Relaxed structures: Ti2Pd9Ge

One point defect at a time was put into Ti2Pd9Ge: Ge-on-Ti antisite; Ge vacancy. The perfect cell has 48 atoms. Its lattice was held, and the atoms relaxed.

Ti2Pd9Ge (P4/mmm), relaxed in r2SCAN:
{"group": "P4/mmm", "cell": {"a": 3.892, "c": 11.697}, "sites": [["Ge", "1a", 0, 0, 0], ["Pd", "1c", 0.5, 0.5, 0], ["Pd", "2e", 0, 0.5, 0.5], ["Pd", "2h", 0.5, 0.5, 0.334], ["Pd", "4i", 0, 0.5, 0.1696], ["Ti", "2g", 0, 0, 0.3328]]}

Ti2Pd9Ge (P4/mmm), relaxed in PBEsol:
{"group": "P4/mmm", "cell": {"a": 3.866, "c": 11.618}, "sites": [["Ge", "1a", 0, 0, 0], ["Pd", "1c", 0.5, 0.5, 0], ["Pd", "2e", 0, 0.5, 0.5], ["Pd", "2h", 0.5, 0.5, 0.3338], ["Pd", "4i", 0, 0.5, 0.1694], ["Ti", "2g", 0, 0, 0.333]]}

Ti2Pd9Ge (P4/mmm), relaxed in r2SCAN+D3(BJ):
{"group": "P4/mmm", "cell": {"a": 3.869, "c": 11.628}, "sites": [["Ge", "1a", 0, 0, 0], ["Pd", "1c", 0.5, 0.5, 0], ["Pd", "2e", 0, 0.5, 0.5], ["Pd", "2h", 0.5, 0.5, 0.3339], ["Pd", "4i", 0, 0.5, 0.1692], ["Ti", "2g", 0, 0, 0.3328]]}

A neutral Ge-on-Ti antisite in Ti2Pd9Ge (P4/mmm), 48-atom cell, relaxed in r2SCAN:
48
Lattice="0 7.7832 0 -7.7832 0 0 3.8916 3.8916 11.6972" pbc="T T T"
Pd -5.85 1.78 0.016
Pd -1.928 1.78 0.016
Pd -5.85 5.999 0.016
Pd -1.928 5.999 0.016
Ge 0.003 7.781 0.01
Pd -5.403 3.89 1.806
Pd -2.375 3.89 1.806
Pd 0.003 2.39 1.892
Pd 0.003 5.389 1.892
Pd -3.889 1.519 1.969
Pd -3.889 6.261 1.969
Pd -6.276 7.781 2.125
Pd -1.501 7.781 2.125
Pd -5.814 2.059 3.859
Pd -1.963 2.059 3.859
Ti -3.889 3.89 3.914
Pd -5.814 5.721 3.859
Pd -1.963 5.721 3.859
Ti 0.003 3.89 3.964
Ti -3.889 7.781 3.969
Ge 0.003 7.781 4.08
Pd 0.003 1.949 5.839
Pd -3.889 1.953 5.844
Pd -3.889 5.826 5.844
Pd 0.003 5.831 5.839
Pd -5.811 7.781 5.785
Pd -1.966 7.781 5.785
Pd -1.941 3.89 5.901
Pd 1.947 3.89 5.901
Ti -3.889 3.89 7.802
Ti 0.003 3.89 7.766
Pd -1.935 5.91 7.784
Pd 1.94 5.91 7.784
Ti -3.889 7.781 7.793
Pd -1.935 9.653 7.784
Pd 1.94 9.653 7.784
Ti 0.003 7.781 7.87
Pd -1.889 3.89 9.598
Pd 1.895 3.89 9.598
Pd -3.889 5.77 9.698
Pd 0.003 5.883 9.725
Pd 0.003 9.679 9.725
Pd -3.889 9.793 9.698
Pd -2.006 7.781 9.822
Pd 2.012 7.781 9.822
Ge 0.003 7.781 11.522
Ge 0.003 3.89 11.606
Ge -3.889 7.781 11.584

A neutral Ge-on-Ti antisite in Ti2Pd9Ge (P4/mmm), 48-atom cell, relaxed in PBEsol:
48
Lattice="0 7.7311 0 -7.7311 0 0 3.8656 3.8656 11.6178" pbc="T T T"
Pd -5.795 1.818 0.013
Pd -1.93 1.818 0.013
Pd -5.795 5.91 0.013
Pd -1.93 5.91 0.013
Pd -5.412 3.864 1.838
Pd -2.313 3.864 1.838
Pd 0.003 2.34 1.878
Pd 0.003 5.387 1.878
Pd -3.863 1.55 1.956
Pd -3.863 6.177 1.956
Pd -6.203 7.729 2.061
Pd -1.522 7.729 2.061
Pd -5.786 2.01 3.839
Pd -1.939 2.01 3.839
Pd -5.786 5.718 3.839
Pd -1.939 5.718 3.839
Ti -3.863 3.864 3.896
Ti 0.003 3.864 3.926
Ti -3.863 7.729 3.934
Ge 0.003 7.729 4.021
Pd -3.863 1.94 5.8
Pd 0.003 1.935 5.809
Pd -1.925 3.864 5.837
Pd 1.931 3.864 5.837
Pd -3.863 5.788 5.8
Pd 0.003 5.792 5.809
Pd -5.773 7.729 5.775
Pd -1.952 7.729 5.775
Ti -3.863 3.864 7.746
Ti 0.003 3.864 7.718
Pd -1.93 5.841 7.733
Pd 1.935 5.841 7.733
Ti -3.863 7.729 7.737
Pd -1.93 9.617 7.733
Pd 1.935 9.617 7.733
Ti 0.003 7.729 7.799
Pd -1.886 3.864 9.571
Pd 1.892 3.864 9.571
Pd -3.863 5.744 9.646
Pd 0.003 5.837 9.649
Pd 0.003 9.622 9.649
Pd -3.863 9.715 9.646
Pd -1.978 7.729 9.719
Pd 1.983 7.729 9.719
Ge 0.003 3.864 11.54
Ge -3.863 7.729 11.502
Ge 0.003 7.729 11.483
Ge -3.863 3.864 11.592

A neutral Ge-on-Ti antisite in Ti2Pd9Ge (P4/mmm), 48-atom cell, relaxed in r2SCAN+D3(BJ):
48
Lattice="0 7.7373 0 -7.7373 0 0 3.8687 3.8687 11.6283" pbc="T T T"
Pd -5.808 1.791 0.016
Pd -1.924 1.791 0.016
Pd -5.808 5.943 0.016
Pd -1.924 5.943 0.016
Pd -5.382 3.867 1.811
Pd -2.349 3.867 1.811
Pd 0.003 2.367 1.88
Pd 0.003 5.366 1.88
Pd -3.866 1.52 1.956
Pd -3.866 6.213 1.956
Pd -6.233 7.735 2.089
Pd -1.499 7.735 2.089
Pd -5.786 2.032 3.837
Pd -1.945 2.032 3.837
Pd -5.786 5.702 3.837
Pd -1.945 5.702 3.837
Ti -3.866 3.867 3.896
Ti 0.003 3.867 3.938
Ti -3.866 7.735 3.943
Ge 0.003 7.735 4.042
Pd -3.866 1.941 5.807
Pd 0.003 1.937 5.809
Pd -3.866 5.793 5.807
Pd 0.003 5.797 5.809
Pd -5.78 7.735 5.761
Pd -1.952 7.735 5.761
Pd -1.93 3.867 5.858
Pd 1.936 3.867 5.858
Ti 0.003 3.867 7.723
Pd -1.927 5.865 7.739
Pd 1.933 5.865 7.739
Ti -3.866 7.735 7.746
Pd -1.927 9.606 7.739
Pd 1.933 9.606 7.739
Ti -3.866 3.867 7.755
Ti 0.003 7.735 7.816
Pd -1.88 3.867 9.559
Pd 1.885 3.867 9.559
Pd -3.866 5.739 9.65
Pd 0.003 5.848 9.665
Pd 0.003 9.623 9.665
Pd -3.866 9.732 9.65
Pd -1.99 7.735 9.752
Pd 1.996 7.735 9.752
Ge 0.003 3.867 11.539
Ge -3.866 7.735 11.513
Ge 0.003 7.735 11.467
Ge -3.866 3.867 11.618

A neutral Ge vacancy in Ti2Pd9Ge (P4/mmm), 48-atom cell, relaxed in r2SCAN:
{"group": "I4/mmm", "cell": {"a": 7.783, "c": 23.394}, "sites": [["Ge", "2b", 0, 0, 0.5], ["Ge", "4c", 0, 0.5, 0], ["Pd", "8h", 0.2365, 0.2365, 0.5], ["Pd", "16m", 0.2438, 0.2438, 0.1669], ["Pd", "16n", 0, 0.2484, 0.4121], ["Pd", "16n", 0, 0.2503, 0.2517], ["Pd", "16n", 0, 0.252, 0.0814], ["Ti", "4e", 0, 0, 0.1627], ["Ti", "4e", 0, 0, 0.3325], ["Ti", "8g", 0, 0.5, 0.1641]]}

A neutral Ge vacancy in Ti2Pd9Ge (P4/mmm), 48-atom cell, relaxed in PBEsol:
{"group": "I4/mmm", "cell": {"a": 7.731, "c": 23.236}, "sites": [["Ge", "2b", 0, 0, 0.5], ["Ge", "4c", 0, 0.5, 0], ["Pd", "8h", 0.2421, 0.2421, 0.5], ["Pd", "16m", 0.2472, 0.2472, 0.1669], ["Pd", "16n", 0, 0.2489, 0.4137], ["Pd", "16n", 0, 0.2502, 0.2507], ["Pd", "16n", 0, 0.2507, 0.0825], ["Ti", "4e", 0, 0, 0.1631], ["Ti", "4e", 0, 0, 0.3328], ["Ti", "8g", 0, 0.5, 0.1643]]}

A neutral Ge vacancy in Ti2Pd9Ge (P4/mmm), 48-atom cell, relaxed in r2SCAN+D3(BJ):
{"group": "I4/mmm", "cell": {"a": 7.737, "c": 23.257}, "sites": [["Ge", "2b", 0, 0, 0.5], ["Ge", "4c", 0, 0.5, 0], ["Pd", "8h", 0.2387, 0.2387, 0.5], ["Pd", "16m", 0.2447, 0.2447, 0.1669], ["Pd", "16n", 0, 0.2487, 0.4128], ["Pd", "16n", 0, 0.2503, 0.2514], ["Pd", "16n", 0, 0.2511, 0.0815], ["Ti", "4e", 0, 0, 0.1629], ["Ti", "4e", 0, 0, 0.3327], ["Ti", "8g", 0, 0.5, 0.1641]]}
